Relaxed point defects in Lu2Sn2O7 (Fd-3m)

Each is one defect in a periodic cell, named by the atoms that it adds and removes. Nearby atoms may have rearranged, and its site needn't be the most stable one. Unless it was free, the lattice is the bulk crystal's, which may come from another functional.

N in place of one O atom (Lu16NO55Sn16, charge +1, atomic moments summing to 1.6 μB), loosely relaxed in r2SCAN:
88
Lattice="0 10.2999 0 -10.2999 0 0 0 0 10.2999" pbc="T T T"
Sn -7.72 7.729 0.001
O -1.268 3.859 0.93
O -6.427 9.059 0.95
O -9.062 1.288 1.284
N -6.174 1.283 1.289
O -1.67 1.286 1.284
O -3.845 3.518 1.282
O -8.998 4.235 1.265
O -6.775 6.433 1.283
O -3.859 6.437 1.284
O -0.94 6.437 1.285
O -8.994 8.638 1.307
O -3.843 9.357 1.287
O -6.432 3.807 1.617
O -1.267 9.015 1.641
Sn -5.084 2.614 2.612
Lu -0.016 2.576 2.573
Sn -7.721 5.142 2.569
Lu -2.562 5.161 2.575
Lu -5.136 7.717 2.593
Sn -0.002 7.708 2.575
Lu -7.848 10.249 2.624
Sn -2.554 10.291 2.58
O -3.844 1.284 3.513
O -9.007 6.428 3.501
O -6.429 1.624 3.81
O -8.645 3.843 3.842
O -1.268 0.932 3.858
O -4.194 3.882 3.878
O -1.287 3.866 3.864
O -6.428 6.06 3.85
O -1.288 6.789 3.861
O -9.392 9.001 3.872
O -6.449 9.006 3.865
O -3.501 9.012 3.86
O -8.995 1.265 4.234
O -3.866 6.446 4.22
Sn -7.72 2.57 5.142
Lu 0.001 5.149 5.148
Lu -2.561 2.577 5.159
Sn -5.146 5.16 5.158
Lu -7.726 7.72 5.154
Sn -2.569 7.721 5.151
Lu -5.137 10.278 5.155
Sn -0.002 10.297 5.165
O -6.429 3.854 6.058
O -1.289 9.011 6.083
O -6.776 1.288 6.438
O -3.859 1.287 6.434
O -0.94 1.287 6.435
O -9.007 3.504 6.427
O -3.866 4.222 6.444
O -9.016 6.438 6.435
O -6.098 6.437 6.435
O -1.638 6.437 6.436
O -3.866 8.651 6.425
O -9.008 9.371 6.445
O -1.289 3.863 6.787
O -6.429 9.021 6.813
Sn -7.721 0.003 7.729
Lu -5.136 2.596 7.714
Sn -0.002 2.577 7.706
Lu -7.725 5.156 7.717
Sn -2.57 5.153 7.718
Sn -5.146 7.714 7.712
Lu 0.001 7.725 7.723
Lu -2.561 10.298 7.711
O -8.997 1.307 8.638
O -3.866 6.428 8.649
O -1.267 1.642 9.013
O -9.392 3.872 9
O -6.449 3.867 9.004
O -3.5 3.862 9.009
O -1.289 6.084 9.009
O -6.429 6.814 9.017
O -8.645 9.031 9.03
O -4.193 8.993 8.991
O -1.287 9.008 9.007
O -6.432 0.954 9.066
O -3.844 1.289 9.353
O -9.007 6.445 9.369
Lu -7.849 2.628 10.244
Lu -0.016 -0.001 10.297
Sn -2.556 2.582 10.29
Lu -5.136 5.156 10.273
Sn -0.003 5.166 10.295
Lu -2.561 7.713 10.296
Sn -5.084 10.259 10.257

N in place of one O atom (Lu16NO55Sn16, charge +3, atomic moments summing to 1.6 μB), loosely relaxed in r2SCAN:
88
Lattice="0 10.2999 0 -10.2999 0 0 0 0 10.2999" pbc="T T T"
Sn -0.079 5.188 0.039
Lu -2.566 7.71 0.023
Sn -7.738 7.793 0.05
Lu -10.292 10.269 0.051
O -4.343 2.817 0.889
O -1.485 3.933 0.961
O -6.486 9.202 0.991
N -5.024 1.803 1.162
O -8.95 1.29 1.299
O -1.68 1.315 1.297
O -9.065 4.24 1.288
O -6.806 6.438 1.277
O -3.871 6.364 1.281
O -0.943 6.493 1.309
O -9.044 8.643 1.327
O -3.863 9.357 1.301
O -1.293 9.059 1.705
O -6.464 3.756 1.802
Sn -2.625 0.051 2.604
Lu -10.296 2.576 2.63
Sn -7.748 5.144 2.614
Lu -5.16 7.705 2.616
Sn -0.021 7.741 2.612
Lu -2.437 5.323 2.666
Lu -7.905 10.142 2.684
Sn -5.358 2.729 3.183
O -9.026 6.436 3.53
O -3.922 1.365 3.649
O -3.945 4.05 3.629
O -6.619 1.293 3.723
O -6.423 6.119 3.847
O -1.333 0.934 3.888
O -8.72 3.828 3.864
O -1.226 3.89 3.895
O -1.278 6.825 3.912
O -6.464 8.918 3.902
O -9.398 8.986 3.931
O -3.516 9.069 3.893
O -9.122 1.28 4.227
O -3.864 6.546 4.213
O -6.104 3.513 4.972
Sn -7.801 2.483 5.123
Sn -5.071 5.215 5.091
Lu -2.517 2.561 5.152
Lu -10.277 5.17 5.17
Lu -7.746 7.684 5.174
Sn -2.572 7.771 5.178
Lu -5.144 10.235 5.159
Sn -0.044 10.291 5.19
O -1.299 9.021 6.139
O -3.841 1.26 6.447
O -0.918 1.34 6.423
O -3.932 4.187 6.442
O -1.698 6.447 6.45
O -3.909 8.633 6.431
O -6.755 1.374 6.498
O -8.816 3.581 6.505
O -6.149 6.249 6.492
O -9.058 6.479 6.496
O -9.018 9.438 6.479
O -1.241 3.891 6.806
O -6.459 8.99 6.821
Sn -10.234 2.598 7.677
Sn -2.589 5.138 7.716
Sn -5.177 7.668 7.684
Lu -2.55 10.261 7.698
Sn -7.697 0.028 7.758
Lu -5.049 2.478 7.827
Lu -0.032 7.769 7.756
Lu -7.863 5.288 7.898
O -8.913 1.389 8.633
O -3.944 6.356 8.629
O -1.141 1.591 8.992
O -9.45 3.905 9.045
O -6.467 3.897 8.96
O -1.337 6.1 9.03
O -6.473 6.863 9.043
O -4.201 8.9 9.001
O -3.476 3.826 9.051
O -1.295 9.016 9.065
O -8.655 9.073 9.06
O -6.404 0.965 9.155
O -3.745 1.185 9.238
O -9.043 6.477 9.433
Sn -2.431 2.509 10.17
Lu -7.899 2.682 10.217
Lu -5.232 5.302 10.196
Sn -5.064 10.201 10.223

N in place of one O atom (Lu16NO55Sn16, atomic moments summing to 0.7 μB), loosely relaxed in r2SCAN:
88
Lattice="0 10.2999 0 -10.2999 0 0 0 0 10.2999" pbc="T T T"
Lu -5.151 5.145 0
O -1.264 3.85 0.92
O -6.414 8.999 0.942
O -9.038 1.288 1.277
N -6.033 1.278 1.284
O -1.669 1.284 1.279
O -3.829 3.536 1.287
O -9.001 4.219 1.268
O -6.79 6.431 1.277
O -3.862 6.435 1.283
O -0.933 6.435 1.278
O -8.999 8.646 1.29
O -3.829 9.333 1.271
O -6.419 3.861 1.614
O -1.261 9.02 1.64
Sn -5.115 2.588 2.588
Lu -0.005 2.572 2.568
Sn -7.713 5.138 2.562
Lu -2.573 5.15 2.569
Sn -10.295 7.714 2.568
Lu -5.152 7.727 2.563
Lu -7.789 10.276 2.588
Sn -2.567 10.289 2.574
O -3.828 1.29 3.534
O -9.009 6.422 3.491
O -1.262 0.924 3.844
O -8.645 3.847 3.843
O -6.414 1.624 3.869
O -4.206 3.868 3.863
O -1.285 3.86 3.858
O -6.434 6.072 3.854
O -1.28 6.795 3.858
O -9.367 9.002 3.86
O -6.446 9.011 3.855
O -3.51 9.007 3.854
O -8.998 1.272 4.215
O -3.856 6.431 4.214
Lu -5.15 0.003 5.142
Sn -7.714 2.568 5.137
Lu -2.573 2.572 5.148
Lu -10.297 5.148 5.144
Sn -5.147 5.149 5.144
Lu -7.721 7.72 5.145
Sn -2.572 7.721 5.141
Sn -10.296 10.293 5.147
O -6.437 3.863 6.07
O -1.282 9.006 6.069
O -6.793 1.285 6.432
O -3.862 1.286 6.432
O -0.932 1.282 6.429
O -9.01 3.497 6.419
O -3.859 4.219 6.429
O -9.011 6.436 6.432
O -6.083 6.434 6.427
O -1.64 6.434 6.429
O -3.856 8.649 6.43
O -9.01 9.369 6.44
O -1.281 3.863 6.791
O -6.436 9.006 6.788
Sn -10.297 2.573 7.709
Lu -5.152 2.567 7.724
Lu -7.719 5.149 7.716
Sn -2.573 5.147 7.716
Sn -5.146 7.718 7.712
Lu -0.002 7.723 7.72
Sn -7.713 10.298 7.723
Lu -2.575 10.298 7.716
O -9.002 1.293 8.642
O -3.857 6.436 8.645
O -6.419 0.946 8.996
O -1.262 1.645 9.015
O -9.368 3.864 8.998
O -6.445 3.861 9.005
O -3.51 3.862 9.004
O -1.281 6.073 9
O -6.436 6.795 9
O -8.646 9.019 9.016
O -4.206 9 8.993
O -1.287 9.009 9.007
O -3.83 1.278 9.325
O -9.009 6.443 9.366
Lu -0.006 -0.001 10.296
Lu -7.788 2.594 10.26
Sn -2.568 2.579 10.285
Sn -10.297 5.153 10.29
Sn -7.713 7.727 10.295
Lu -2.575 7.718 10.297
Sn -5.117 10.277 10.269

N in place of one O atom (Lu16NO55Sn16, charge +2, atomic moments summing to 0.7 μB), loosely relaxed in r2SCAN:
88
Lattice="0 10.2999 0 -10.2999 0 0 0 0 10.2999" pbc="T T T"
Sn -0.078 5.188 0.034
Lu -2.588 7.719 0.017
Sn -7.722 7.809 0.049
Lu -0.001 10.298 0.052
O -4.252 2.783 0.932
O -1.481 3.935 0.954
O -6.482 9.224 0.993
N -5.024 1.727 1.229
O -8.937 1.297 1.3
O -1.66 1.304 1.296
O -9.073 4.246 1.289
O -3.869 6.347 1.277
O -6.799 6.476 1.291
O -0.945 6.497 1.303
O -9.042 8.65 1.321
O -3.838 9.292 1.308
O -6.461 3.828 1.736
O -1.279 9.069 1.716
Sn -2.631 0.051 2.601
Lu -10.296 2.58 2.618
Sn -7.743 5.154 2.607
Lu -5.151 7.711 2.595
Sn -0.019 7.745 2.608
Lu -2.443 5.307 2.654
Lu -7.892 10.144 2.68
Sn -5.348 2.694 3.063
O -9.026 6.44 3.526
O -3.948 4.028 3.613
O -6.619 1.285 3.736
O -3.911 1.346 3.679
O -1.333 0.931 3.889
O -8.72 3.837 3.855
O -1.225 3.887 3.892
O -6.43 6.135 3.853
O -1.278 6.821 3.906
O -6.453 8.913 3.895
O -9.389 8.99 3.93
O -3.514 9.067 3.905
O -9.13 1.294 4.22
O -3.862 6.539 4.204
O -6.105 3.514 4.884
Sn -7.783 2.486 5.1
Lu -2.54 2.559 5.137
Sn -5.07 5.196 5.065
Lu -5.142 10.253 5.142
Lu -10.28 5.169 5.165
Lu -7.727 7.682 5.17
Sn -2.574 7.766 5.175
Sn -0.042 10.296 5.188
O -1.284 9.008 6.133
O -3.845 1.259 6.435
O -0.922 1.337 6.431
O -3.931 4.185 6.427
O -1.699 6.441 6.441
O -6.75 1.388 6.497
O -8.812 3.571 6.495
O -6.129 6.246 6.488
O -9.053 6.481 6.492
O -3.893 8.632 6.451
O -9.013 9.459 6.481
O -1.237 3.898 6.803
O -6.463 8.981 6.82
Sn -10.24 2.604 7.683
Sn -2.595 5.142 7.713
Sn -5.174 7.676 7.704
Lu -2.563 10.26 7.693
Sn -7.685 0.039 7.761
Lu -5.042 2.475 7.835
Lu -0.022 7.776 7.76
Lu -7.851 5.294 7.9
O -8.928 1.38 8.642
O -3.925 6.38 8.647
O -6.469 3.895 8.943
O -1.145 1.627 9.018
O -9.43 3.914 9.038
O -3.486 3.851 9.038
O -1.32 6.101 9.012
O -6.468 6.843 9.049
O -4.233 8.93 9.029
O -6.409 0.978 9.145
O -1.295 9.024 9.064
O -8.65 9.07 9.051
O -3.732 1.192 9.167
O -9.031 6.479 9.442
Sn -2.485 2.51 10.193
Lu -7.876 2.681 10.219
Lu -5.228 5.244 10.233
Sn -5.036 10.286 10.283

N in place of one O atom (Lu32NO111Sn32, charge -1), relaxed in r2SCAN:
176
Lattice="-10.2999 0 10.2999 0 10.2999 10.2999 -10.2999 10.2999 0" pbc="T T T"
Lu -5.142 5.145 0.004
O -1.646 1.287 1.288
O -3.854 3.505 1.284
O -6.793 6.398 1.27
O -9.001 8.654 1.284
Sn -5.136 2.573 2.574
Sn -10.29 7.725 2.575
Sn -12.864 10.299 2.576
O -3.854 1.284 3.506
O -9.006 6.427 3.498
O -4.21 3.86 3.862
O -1.274 3.867 3.868
O -6.431 6.077 3.858
O -9.387 8.979 3.896
O -6.429 9.015 3.86
O -11.581 11.232 3.865
O -3.848 6.428 4.223
O -9.001 11.59 4.22
Lu -7.731 7.735 5.138
Lu -15.441 10.302 5.147
Sn -10.29 10.299 5.15
Sn -5.144 5.15 5.151
Sn -12.866 7.724 5.15
Sn -2.571 7.722 5.153
Lu -12.86 12.876 5.155
Sn -7.716 12.874 5.162
O -6.431 3.857 6.078
O -11.58 9.011 6.084
O -6.793 1.269 6.4
O -9.006 3.497 6.428
O -3.848 4.222 6.429
O -11.94 6.437 6.438
O -9.012 6.436 6.438
O -6.074 6.437 6.437
O -1.627 6.437 6.438
O -14.153 8.658 6.443
O -3.848 8.652 6.446
O -9.006 9.376 6.448
O -14.154 11.587 6.428
O -11.221 11.59 6.44
O -9.011 13.81 6.434
O -6.793 11.605 6.477
O -6.431 9.016 6.798
O -11.58 14.161 6.8
Sn -10.291 2.574 7.726
Sn -12.866 5.149 7.725
Lu -7.732 5.137 7.737
Sn -2.571 5.152 7.723
Sn -15.442 7.732 7.733
Lu -10.299 7.726 7.727
Sn -5.145 7.724 7.725
Lu -12.884 10.305 7.743
Sn -7.718 10.299 7.735
Lu -15.449 12.853 7.734
Sn -10.288 12.876 7.728
Lu -5.142 12.87 7.729
O -9.002 1.283 8.655
O -14.153 6.442 8.659
O -3.848 6.445 8.653
O -9 11.592 8.662
O -16.691 11.219 8.935
O -9.387 3.894 8.98
O -6.428 3.86 9.015
O -11.58 6.083 9.012
O -6.431 6.797 9.017
O -14.528 9.024 9.025
O -11.587 9.017 9.018
O -8.658 9.016 9.018
O -4.21 9.013 9.014
O -1.274 9.007 9.007
O -6.431 11.226 9.026
O -11.561 11.95 9.025
O -13.804 14.165 9.009
O -9.351 14.165 9.009
O -6.426 14.156 9.018
O -11.58 16.374 9.013
O -14.122 11.58 9.332
O -9.006 6.447 9.377
O -3.855 11.59 9.369
O -9.011 16.74 9.364
Sn -12.864 2.575 10.3
Sn -10.291 5.149 10.3
Lu -12.884 7.741 10.306
Sn -7.718 7.734 10.3
Lu -20.58 10.298 10.298
Sn -15.444 10.335 10.336
Lu -10.3 10.304 10.306
Sn -5.136 10.3 10.301
Lu -17.945 12.828 10.346
Sn -12.871 12.879 10.295
Lu -7.714 12.871 10.303
Lu -15.449 15.44 10.322
Sn -10.288 15.446 10.299
Lu -12.86 18.019 10.298
Sn -7.716 18.012 10.3
O -11.581 3.864 11.233
O -16.69 8.933 11.219
O -6.431 9.025 11.227
O -11.561 14.149 11.224
O -9.002 4.22 11.592
O -14.155 6.426 11.588
O -11.221 6.44 11.59
O -6.793 6.475 11.606
O -9 8.661 11.593
O -14.121 9.331 11.58
O -3.854 9.368 11.591
O -19.341 11.587 11.587
N -16.422 11.587 11.588
O -11.954 11.587 11.588
O -9.006 11.586 11.588
O -6.065 11.587 11.588
O -14.121 13.842 11.595
O -9 14.512 11.583
O -14.154 16.746 11.587
O -11.221 16.734 11.584
O -6.431 14.148 11.948
O -11.581 19.309 11.943
O -11.561 9.024 11.952
O -16.691 14.24 11.955
Lu -17.946 10.345 12.829
Sn -15.444 12.839 12.84
Lu -12.86 5.155 12.877
Sn -7.716 5.161 12.875
Lu -15.449 7.734 12.853
Sn -10.288 7.727 12.877
Sn -12.871 10.294 12.88
Lu -7.713 10.301 12.873
Lu -20.58 12.877 12.877
Lu -10.3 12.868 12.87
Lu -12.884 15.432 12.869
Sn -7.718 15.439 12.875
Lu -15.441 18.027 12.872
O -9.011 6.434 13.811
O -14.121 11.594 13.843
O -6.431 11.947 14.149
O -11.58 6.8 14.162
O -13.805 9.008 14.166
O -9.35 9.007 14.167
O -6.425 9.017 14.158
O -11.561 11.223 14.15
O -16.69 11.955 14.242
O -14.528 14.149 14.15
O -18.936 14.165 14.166
O -11.586 14.156 14.158
O -8.658 14.156 14.158
O -16.736 16.397 14.176
O -11.58 17.09 14.163
O -13.796 19.31 14.164
O -9 11.582 14.514
O -14.153 16.732 14.517
Lu -15.449 10.321 15.441
Sn -10.288 10.297 15.447
Lu -12.884 12.868 15.434
Sn -7.718 12.874 15.441
Sn -15.442 15.442 15.443
Lu -10.299 15.447 15.448
Lu -20.58 15.449 15.45
Lu -17.999 18.022 15.452
O -11.579 9.012 16.375
O -16.736 14.175 16.398
O -9.011 9.363 16.741
O -14.155 11.586 16.748
O -11.221 11.584 16.735
O -14.153 14.515 16.733
O -19.291 16.736 16.738
O -16.355 16.737 16.737
O -11.581 14.162 17.091
O -16.736 19.298 17.078
Lu -12.86 10.297 18.02
Sn -7.716 10.299 18.013
Lu -17.999 15.451 18.023
Lu -20.58 18.024 18.025
O -11.581 11.942 19.31
O -13.797 14.163 19.311
O -16.736 17.077 19.299
O -18.936 19.308 19.309
